Relaxed structures from a DFT study of a free-standing (111) film of 4 cation layers cut from polar orthorhombic (Pca21) HfO2; polar axis c, bare

They can include metastable forms, forms that only their symmetry keeps from distorting, and reference structures, such as a clean host or a free molecule. Many lattices were held, and may come from another functional. Learned potentials proposed many of the starting structures, and made any amorphous part.

A film (16 Hf and 32 O atoms), relaxed in r2SCAN+rVV10:
48
Lattice="7.1084 0 0 3.5377 6.319 0 0 0 25" pbc="T T F"
O 1.034 0.015 7.021
O 8.646 5.713 7.125
O 3.541 2.456 7.223
O 6.887 2.533 7.667
Hf 3.439 4.936 7.907
Hf 5.116 1.366 8.031
Hf 1.788 1.613 7.979
Hf 7.205 4.565 8.242
O 3.341 0.268 8.71
O 8.986 3.681 8.782
O 5.163 4.366 8.812
O 6.448 0.095 9.175
O 4.659 2.014 9.918
O 1.553 1.442 10.002
O 7.198 4.562 10.304
Hf 3.455 0.474 10.862
Hf 5.334 3.685 10.927
Hf 8.794 3.328 11.025
O 3.369 4.451 10.966
Hf 7.137 0.255 11.127
O 6.896 2.283 11.597
O 5.41 5.723 11.663
O 5.162 0.081 11.791
O 2.898 2.032 12.097
O 8.186 3.997 12.883
O 5.127 3.444 12.975
O 7.199 0.273 13.265
Hf 6.98 2.456 13.774
O 3.356 0.127 13.89
Hf 8.887 5.664 13.864
Hf 5.188 5.354 14.02
Hf 3.578 2.272 14.103
O 3.315 4.292 14.538
O 5.406 1.395 14.641
O 1.589 2.062 14.76
O 6.434 4.01 15.056
O 8.589 5.434 15.86
O 4.624 6.009 15.855
O 3.623 2.291 16.231
Hf 1.761 1.456 16.768
Hf 5.166 0.877 16.871
O 6.858 2.088 16.873
Hf 3.398 4.511 16.886
Hf 6.952 4.251 17.007
O 3.271 0.103 17.516
O 8.816 3.423 17.567
O 5.127 4.033 17.74
O 9.878 6.035 17.979

A film (16 Hf and 32 O atoms), relaxed in r2SCAN+rVV10:
48
Lattice="7.1084 0 0 3.5377 6.319 0 0 0 25.1" pbc="T T F"
O 4.515 6.08 7.002
O 3.805 2.736 7.241
O 8.62 5.647 7.353
O 6.748 2.524 7.717
Hf 3.43 4.645 7.925
Hf 4.965 1.363 8.102
Hf 1.234 1.278 8.257
Hf 7.155 4.536 8.35
O 3.204 0.299 8.756
O 8.891 3.495 8.853
O 5.134 4.414 9.024
O 6.716 0.252 9.147
O 4.637 1.974 10.01
O 1.54 1.393 10.271
O 7.203 4.591 10.407
Hf 3.409 0.471 10.963
Hf 5.303 3.679 11.04
O 3.313 4.466 11.006
Hf 8.764 3.313 11.139
Hf 7.106 0.233 11.256
O 6.841 2.297 11.701
O 5.384 5.688 11.812
O 5.136 0.077 11.884
O 2.925 2.057 12.214
O 8.163 3.997 12.993
O 5.091 3.453 13.103
O 7.169 0.284 13.376
Hf 6.948 2.468 13.887
O 3.331 0.136 14.007
Hf 8.852 5.672 13.981
Hf 5.162 5.358 14.137
Hf 3.553 2.283 14.222
O 3.283 4.304 14.657
O 5.381 1.401 14.758
O 1.558 2.07 14.871
O 6.412 4.019 15.172
O 8.56 5.445 15.976
O 4.594 6.018 15.973
O 3.595 2.3 16.35
Hf 1.731 1.465 16.881
Hf 5.137 0.887 16.989
O 6.829 2.097 16.992
Hf 3.369 4.521 17.004
Hf 6.925 4.262 17.126
O 3.242 0.111 17.633
O 8.787 3.432 17.681
O 5.1 4.042 17.855
O 9.847 6.043 18.098
